Relaxed structures from a DFT study of Hhfac adsorbed on Rh(211)

They can include metastable forms and reference structures, such as a clean host or a free molecule. Learned potentials proposed many of the starting structures, and made any amorphous part.

A slab (C5F6H2O2Rh120), relaxed in rev-vdW-DF2 with the first 60 atoms held:
135
Lattice="13.4753 0 0 -2.6951 13.2031 0 0 0 25" pbc="T T F"
Rh 6.738 0 6
Rh -0.27 1.32 6
Rh 6.199 2.641 6
Rh -0.808 3.961 6
Rh 5.66 5.281 6
Rh -1.347 6.601 6
Rh 5.121 7.922 6
Rh -1.887 9.242 6
Rh 4.582 10.562 6
Rh -2.426 11.883 6
Rh 2.156 0.44 6.778
Rh 8.624 1.76 6.778
Rh 1.617 3.081 6.778
Rh 8.085 4.401 6.778
Rh 1.078 5.721 6.778
Rh 7.546 7.042 6.778
Rh 0.539 8.362 6.778
Rh 7.007 9.682 6.778
Rh 0 11.002 6.778
Rh 6.468 12.323 6.778
Rh 11.05 0.88 7.556
Rh 4.043 2.2 7.556
Rh 10.511 3.521 7.556
Rh 3.504 4.841 7.556
Rh 9.972 6.161 7.556
Rh 2.965 7.482 7.556
Rh 9.433 8.802 7.556
Rh 2.426 10.122 7.556
Rh 8.894 11.443 7.556
Rh 1.887 12.763 7.556
Rh 0 0 8.334
Rh 6.468 1.32 8.334
Rh -0.539 2.641 8.334
Rh 5.929 3.961 8.334
Rh -1.078 5.281 8.334
Rh 5.39 6.601 8.334
Rh -1.617 7.922 8.334
Rh 4.851 9.242 8.334
Rh -2.156 10.562 8.334
Rh 4.312 11.883 8.334
Rh 8.894 0.44 9.112
Rh 1.887 1.76 9.112
Rh 8.355 3.081 9.112
Rh 1.347 4.401 9.112
Rh 7.816 5.721 9.112
Rh 0.808 7.042 9.112
Rh 7.277 8.362 9.112
Rh 0.27 9.682 9.112
Rh 6.738 11.002 9.112
Rh -0.269 12.323 9.112
Rh 4.312 0.88 9.89
Rh 10.78 2.2 9.89
Rh 3.773 3.521 9.89
Rh 10.241 4.841 9.89
Rh 3.234 6.161 9.89
Rh 9.702 7.482 9.89
Rh 2.695 8.802 9.89
Rh 9.163 10.122 9.89
Rh 2.156 11.443 9.89
Rh 8.624 12.763 9.89
Rh 5.64 5.276 10.649
Rh 13.182 1.316 10.655
Rh 6.181 2.634 10.652
Rh 12.642 3.956 10.652
Rh 12.104 6.598 10.654
Rh 5.102 7.919 10.653
Rh 11.565 9.239 10.659
Rh 4.565 10.56 10.655
Rh 11.034 11.88 10.655
Rh 4.027 13.196 10.655
Rh 2.126 0.434 11.393
Rh 8.599 1.74 11.396
Rh 1.583 3.074 11.393
Rh 8.057 4.392 11.388
Rh 1.042 5.714 11.393
Rh 7.514 7.044 11.393
Rh 0.504 8.355 11.393
Rh 6.977 9.689 11.417
Rh -0.024 10.996 11.389
Rh 6.445 12.3 11.44
Rh 11.053 0.858 12.211
Rh 4.041 2.2 12.177
Rh 10.509 3.505 12.186
Rh 3.498 4.84 12.175
Rh 9.966 6.172 12.18
Rh 2.96 7.482 12.177
Rh 9.425 8.828 12.202
Rh 2.423 10.122 12.178
Rh 8.9 11.446 12.175
Rh 1.884 12.764 12.178
Rh 0.016 0.001 13.027
Rh 6.464 1.328 13.034
Rh -0.53 2.643 13.028
Rh 5.928 3.962 13.034
Rh -1.079 5.285 13.035
Rh 5.38 6.589 13.027
Rh -1.62 7.929 13.038
Rh 4.84 9.235 13.024
Rh -2.144 10.576 13.028
Rh 4.303 11.89 13.032
Rh 8.874 0.46 13.699
Rh 1.884 1.762 13.695
Rh 8.335 3.085 13.687
Rh 1.336 4.4 13.692
Rh 7.797 5.71 13.684
Rh 0.795 7.041 13.692
Rh 7.254 8.325 13.68
Rh 0.26 9.683 13.694
Rh -0.273 12.323 13.696
Rh 6.699 10.981 13.762
Rh 4.262 0.87 14.416
Rh 10.733 2.239 14.42
Rh 3.719 3.513 14.414
Rh 10.178 4.841 14.409
Rh 3.176 6.15 14.413
Rh 9.65 7.444 14.412
Rh 2.639 8.79 14.415
Rh 2.105 11.431 14.416
Rh 9.087 10.093 14.464
Rh 8.62 12.825 14.477
O 6.621 10.629 15.833
C 7.907 10.383 16.188
C 8.796 11.545 16.352
H 6.436 12.186 16.494
C 8.211 12.871 16.525
F 7.344 8.153 16.848
H 9.797 11.388 16.766
O 6.88 13.032 16.804
F 13.03 0.63 17.009
F 11.29 1.971 17.011
C 8.023 9.262 17.219
C 11.715 0.697 17.299
F 9.318 8.905 17.436
F 7.515 9.663 18.412
F 11.577 0.541 18.632

A slab (C5F6H2O2Rh120), relaxed in rev-vdW-DF2 with the first 60 atoms held:
135
Lattice="13.4753 0 0 -2.6951 13.2031 0 0 0 25" pbc="T T F"
Rh 6.738 0 6
Rh -0.27 1.32 6
Rh 6.199 2.641 6
Rh -0.808 3.961 6
Rh 5.66 5.281 6
Rh -1.347 6.601 6
Rh 5.121 7.922 6
Rh -1.887 9.242 6
Rh 4.582 10.562 6
Rh -2.426 11.883 6
Rh 2.156 0.44 6.778
Rh 8.624 1.76 6.778
Rh 1.617 3.081 6.778
Rh 8.085 4.401 6.778
Rh 1.078 5.721 6.778
Rh 7.546 7.042 6.778
Rh 0.539 8.362 6.778
Rh 7.007 9.682 6.778
Rh 0 11.002 6.778
Rh 6.468 12.323 6.778
Rh 11.05 0.88 7.556
Rh 4.043 2.2 7.556
Rh 10.511 3.521 7.556
Rh 3.504 4.841 7.556
Rh 9.972 6.161 7.556
Rh 2.965 7.482 7.556
Rh 9.433 8.802 7.556
Rh 2.426 10.122 7.556
Rh 8.894 11.443 7.556
Rh 1.887 12.763 7.556
Rh 0 0 8.334
Rh 6.468 1.32 8.334
Rh -0.539 2.641 8.334
Rh 5.929 3.961 8.334
Rh -1.078 5.281 8.334
Rh 5.39 6.601 8.334
Rh -1.617 7.922 8.334
Rh 4.851 9.242 8.334
Rh -2.156 10.562 8.334
Rh 4.312 11.883 8.334
Rh 8.894 0.44 9.112
Rh 1.887 1.76 9.112
Rh 8.355 3.081 9.112
Rh 1.347 4.401 9.112
Rh 7.816 5.721 9.112
Rh 0.808 7.042 9.112
Rh 7.277 8.362 9.112
Rh 0.27 9.682 9.112
Rh 6.738 11.002 9.112
Rh -0.269 12.323 9.112
Rh 4.312 0.88 9.89
Rh 10.78 2.2 9.89
Rh 3.773 3.521 9.89
Rh 10.241 4.841 9.89
Rh 3.234 6.161 9.89
Rh 9.702 7.482 9.89
Rh 2.695 8.802 9.89
Rh 9.163 10.122 9.89
Rh 2.156 11.443 9.89
Rh 8.624 12.763 9.89
Rh 6.178 2.638 10.649
Rh 13.18 1.315 10.66
Rh 12.643 3.956 10.654
Rh 5.64 5.278 10.65
Rh 12.106 6.595 10.652
Rh 5.101 7.92 10.652
Rh 11.569 9.236 10.652
Rh 4.564 10.558 10.654
Rh 11.028 11.88 10.659
Rh 4.025 13.198 10.651
Rh 2.131 0.434 11.386
Rh 8.595 1.748 11.39
Rh 1.582 3.072 11.392
Rh 8.054 4.394 11.386
Rh 1.043 5.712 11.392
Rh 7.515 7.042 11.392
Rh 0.505 8.354 11.392
Rh 6.975 9.688 11.421
Rh -0.024 10.997 11.386
Rh 6.445 12.31 11.408
Rh 11.054 0.859 12.207
Rh 4.038 2.2 12.176
Rh 10.51 3.505 12.183
Rh 3.499 4.841 12.175
Rh 9.965 6.17 12.179
Rh 2.958 7.481 12.175
Rh 9.432 8.818 12.194
Rh 2.424 10.121 12.176
Rh 8.899 11.43 12.218
Rh 1.888 12.762 12.178
Rh 0.016 0.004 13.028
Rh 6.457 1.329 13.024
Rh -0.535 2.638 13.035
Rh 5.923 3.962 13.034
Rh -1.079 5.283 13.037
Rh 5.382 6.596 13.028
Rh -1.613 7.927 13.031
Rh 4.846 9.238 13.038
Rh -2.134 10.573 13.011
Rh 4.307 11.885 13.029
Rh 8.856 0.461 13.676
Rh 1.879 1.76 13.693
Rh 8.329 3.087 13.681
Rh 1.335 4.399 13.692
Rh 7.792 5.713 13.684
Rh 0.796 7.039 13.692
Rh 7.258 8.338 13.687
Rh 0.264 9.68 13.691
Rh 6.701 10.991 13.74
Rh -0.271 12.323 13.691
Rh 4.259 0.871 14.415
Rh 10.712 2.223 14.413
Rh 3.717 3.51 14.414
Rh 10.178 4.829 14.406
Rh 3.177 6.15 14.412
Rh 9.648 7.424 14.408
Rh 2.642 8.788 14.414
Rh 2.105 11.431 14.415
Rh 9.195 10.083 14.474
Rh 8.533 12.775 14.499
O 6.702 11.309 16.255
H 7.266 10.49 16.428
C 7.584 12.386 16.359
O 8.769 9.771 16.504
C 9.562 10.838 16.451
C 8.999 12.185 16.516
F 8.382 0.605 16.63
F 11.533 9.487 16.64
F -1.681 11.665 16.63
C 10.973 10.655 17.008
H 9.601 12.978 16.967
C 9.608 0.313 17.118
F 10.354 1.459 17.088
F 10.926 10.669 18.369
F 6.755 13.19 18.422

A slab (C5F6H2O2Rh120), relaxed in rev-vdW-DF2 with the first 60 atoms held:
135
Lattice="13.4753 0 0 -2.6951 13.2031 0 0 0 25" pbc="T T F"
Rh 6.738 0 6
Rh -0.27 1.32 6
Rh 6.199 2.641 6
Rh -0.808 3.961 6
Rh 5.66 5.281 6
Rh -1.347 6.601 6
Rh 5.121 7.922 6
Rh -1.887 9.242 6
Rh 4.582 10.562 6
Rh -2.426 11.883 6
Rh 2.156 0.44 6.778
Rh 8.624 1.76 6.778
Rh 1.617 3.081 6.778
Rh 8.085 4.401 6.778
Rh 1.078 5.721 6.778
Rh 7.546 7.042 6.778
Rh 0.539 8.362 6.778
Rh 7.007 9.682 6.778
Rh 0 11.002 6.778
Rh 6.468 12.323 6.778
Rh 11.05 0.88 7.556
Rh 4.043 2.2 7.556
Rh 10.511 3.521 7.556
Rh 3.504 4.841 7.556
Rh 9.972 6.161 7.556
Rh 2.965 7.482 7.556
Rh 9.433 8.802 7.556
Rh 2.426 10.122 7.556
Rh 8.894 11.443 7.556
Rh 1.887 12.763 7.556
Rh 0 0 8.334
Rh 6.468 1.32 8.334
Rh -0.539 2.641 8.334
Rh 5.929 3.961 8.334
Rh -1.078 5.281 8.334
Rh 5.39 6.601 8.334
Rh -1.617 7.922 8.334
Rh 4.851 9.242 8.334
Rh -2.156 10.562 8.334
Rh 4.312 11.883 8.334
Rh 8.894 0.44 9.112
Rh 1.887 1.76 9.112
Rh 8.355 3.081 9.112
Rh 1.347 4.401 9.112
Rh 7.816 5.721 9.112
Rh 0.808 7.042 9.112
Rh 7.277 8.362 9.112
Rh 0.27 9.682 9.112
Rh 6.738 11.002 9.112
Rh -0.269 12.323 9.112
Rh 4.312 0.88 9.89
Rh 10.78 2.2 9.89
Rh 3.773 3.521 9.89
Rh 10.241 4.841 9.89
Rh 3.234 6.161 9.89
Rh 9.702 7.482 9.89
Rh 2.695 8.802 9.89
Rh 9.163 10.122 9.89
Rh 2.156 11.443 9.89
Rh 8.624 12.763 9.89
Rh 6.178 2.638 10.65
Rh 13.18 1.316 10.658
Rh 12.643 3.956 10.654
Rh 5.641 5.277 10.651
Rh 12.105 6.595 10.653
Rh 5.101 7.918 10.652
Rh 11.568 9.236 10.653
Rh 4.564 10.558 10.654
Rh 11.026 11.88 10.658
Rh 4.024 13.198 10.651
Rh 2.128 0.434 11.388
Rh 8.594 1.748 11.393
Rh 1.583 3.073 11.392
Rh 8.055 4.394 11.387
Rh 1.043 5.713 11.392
Rh 7.515 7.041 11.394
Rh 0.505 8.354 11.392
Rh 6.978 9.682 11.406
Rh -0.025 10.996 11.386
Rh 6.446 12.315 11.398
Rh 11.052 0.86 12.21
Rh 4.039 2.2 12.176
Rh 10.51 3.502 12.186
Rh 3.5 4.842 12.176
Rh 9.965 6.17 12.18
Rh 2.959 7.481 12.175
Rh 9.43 8.822 12.201
Rh 2.424 10.121 12.176
Rh 8.894 11.433 12.221
Rh 1.888 12.762 12.177
Rh 0.014 0.005 13.028
Rh 6.458 1.328 13.028
Rh -0.531 2.64 13.032
Rh 5.925 3.962 13.035
Rh -1.079 5.284 13.036
Rh 5.381 6.597 13.028
Rh -1.614 7.927 13.031
Rh 4.848 9.239 13.039
Rh -2.135 10.574 13.009
Rh 4.31 11.885 13.031
Rh 8.859 0.451 13.684
Rh 1.88 1.761 13.693
Rh 8.33 3.086 13.684
Rh 1.336 4.4 13.692
Rh 7.792 5.714 13.685
Rh 0.796 7.039 13.692
Rh 7.256 8.343 13.689
Rh 0.264 9.68 13.69
Rh 6.702 10.993 13.705
Rh -0.271 12.323 13.69
Rh 4.259 0.871 14.415
Rh 10.721 2.223 14.413
Rh 3.718 3.511 14.413
Rh 10.177 4.832 14.406
Rh 3.177 6.15 14.412
Rh 9.645 7.429 14.41
Rh 2.641 8.788 14.413
Rh 2.105 11.431 14.414
Rh 9.182 10.097 14.479
Rh 8.538 12.769 14.507
C 9.643 10.867 16.433
O 8.795 9.848 16.521
C 9.163 12.249 16.495
C 7.753 12.522 16.507
F 11.546 9.414 16.596
H 7.325 10.665 16.619
O 6.811 11.528 16.605
F -1.552 11.575 16.579
H 9.86 13.022 16.828
F 8.688 0.89 16.854
F 10.745 1.648 17.005
C 11.052 10.611 16.969
C 9.939 0.557 17.227
F 11.023 10.63 18.329
F 9.926 0.361 18.564

A slab (C5F6H2O2Rh120), relaxed in rev-vdW-DF2 with the first 60 atoms held:
135
Lattice="13.4753 0 0 -2.6951 13.2031 0 0 0 25" pbc="T T F"
Rh 6.738 0 6
Rh -0.27 1.32 6
Rh 6.199 2.641 6
Rh -0.808 3.961 6
Rh 5.66 5.281 6
Rh -1.347 6.601 6
Rh 5.121 7.922 6
Rh -1.887 9.242 6
Rh 4.582 10.562 6
Rh -2.426 11.883 6
Rh 2.156 0.44 6.778
Rh 8.624 1.76 6.778
Rh 1.617 3.081 6.778
Rh 8.085 4.401 6.778
Rh 1.078 5.721 6.778
Rh 7.546 7.042 6.778
Rh 0.539 8.362 6.778
Rh 7.007 9.682 6.778
Rh 0 11.002 6.778
Rh 6.468 12.323 6.778
Rh 11.05 0.88 7.556
Rh 4.043 2.2 7.556
Rh 10.511 3.521 7.556
Rh 3.504 4.841 7.556
Rh 9.972 6.161 7.556
Rh 2.965 7.482 7.556
Rh 9.433 8.802 7.556
Rh 2.426 10.122 7.556
Rh 8.894 11.443 7.556
Rh 1.887 12.763 7.556
Rh 0 0 8.334
Rh 6.468 1.32 8.334
Rh -0.539 2.641 8.334
Rh 5.929 3.961 8.334
Rh -1.078 5.281 8.334
Rh 5.39 6.601 8.334
Rh -1.617 7.922 8.334
Rh 4.851 9.242 8.334
Rh -2.156 10.562 8.334
Rh 4.312 11.883 8.334
Rh 8.894 0.44 9.112
Rh 1.887 1.76 9.112
Rh 8.355 3.081 9.112
Rh 1.347 4.401 9.112
Rh 7.816 5.721 9.112
Rh 0.808 7.042 9.112
Rh 7.277 8.362 9.112
Rh 0.27 9.682 9.112
Rh 6.738 11.002 9.112
Rh -0.269 12.323 9.112
Rh 4.312 0.88 9.89
Rh 10.78 2.2 9.89
Rh 3.773 3.521 9.89
Rh 10.241 4.841 9.89
Rh 3.234 6.161 9.89
Rh 9.702 7.482 9.89
Rh 2.695 8.802 9.89
Rh 9.163 10.122 9.89
Rh 2.156 11.443 9.89
Rh 8.624 12.763 9.89
Rh 6.72 0 10.654
Rh 13.182 1.314 10.653
Rh 6.183 2.643 10.657
Rh 12.645 3.957 10.652
Rh 5.643 5.277 10.652
Rh 12.114 6.598 10.652
Rh 5.102 7.918 10.654
Rh 11.572 9.236 10.654
Rh 4.568 10.558 10.652
Rh 11.024 11.878 10.657
Rh 2.123 0.433 11.393
Rh 8.592 1.764 11.397
Rh 1.583 3.072 11.392
Rh 8.05 4.415 11.424
Rh 1.047 5.712 11.39
Rh 7.516 7.029 11.411
Rh 0.517 8.358 11.388
Rh 6.979 9.657 11.425
Rh -0.034 10.996 11.393
Rh 6.444 12.311 11.394
Rh 11.048 0.872 12.178
Rh 4.042 2.203 12.178
Rh 10.504 3.535 12.181
Rh 3.5 4.84 12.178
Rh 9.959 6.161 12.175
Rh 2.959 7.482 12.177
Rh 9.416 8.787 12.186
Rh 2.426 10.124 12.177
Rh 8.899 11.411 12.216
Rh 1.885 12.765 12.177
Rh 0.001 0 13.039
Rh 6.467 1.328 13.039
Rh -0.54 2.644 13.035
Rh 5.93 3.972 13.034
Rh -1.076 5.291 13.03
Rh 5.371 6.593 13.002
Rh -1.593 7.928 13.013
Rh 4.838 9.255 13.027
Rh -2.152 10.557 13.027
Rh 4.308 11.893 13.033
Rh 8.874 0.446 13.691
Rh 1.873 1.759 13.691
Rh 8.338 3.091 13.697
Rh 1.335 4.399 13.69
Rh 0.799 7.042 13.691
Rh 7.222 8.344 13.73
Rh 0.265 9.686 13.693
Rh 6.719 11.018 13.69
Rh -0.28 12.32 13.692
Rh 7.791 5.76 13.866
Rh 4.254 0.868 14.413
Rh 10.726 2.182 14.408
Rh 3.713 3.504 14.415
Rh 10.222 4.79 14.414
Rh 3.17 6.155 14.416
Rh 2.641 8.793 14.416
Rh 2.1 11.434 14.415
Rh 8.558 12.769 14.416
Rh 9.778 7.493 14.454
Rh 9.116 10.13 14.464
O 6.815 7.787 15.713
C 7.511 6.612 15.871
C 8.929 6.801 16.287
H 7.754 8.875 16.313
F 5.477 5.425 16.394
C 9.503 8.11 16.448
O 8.698 9.259 16.505
C 6.756 5.635 16.781
H 9.432 5.957 16.771
F 7.373 4.43 16.864
F 11.426 9.421 16.922
F 11.593 7.248 17.159
C 10.756 8.304 17.282
F 6.7 6.137 18.047
F 10.446 8.427 18.597
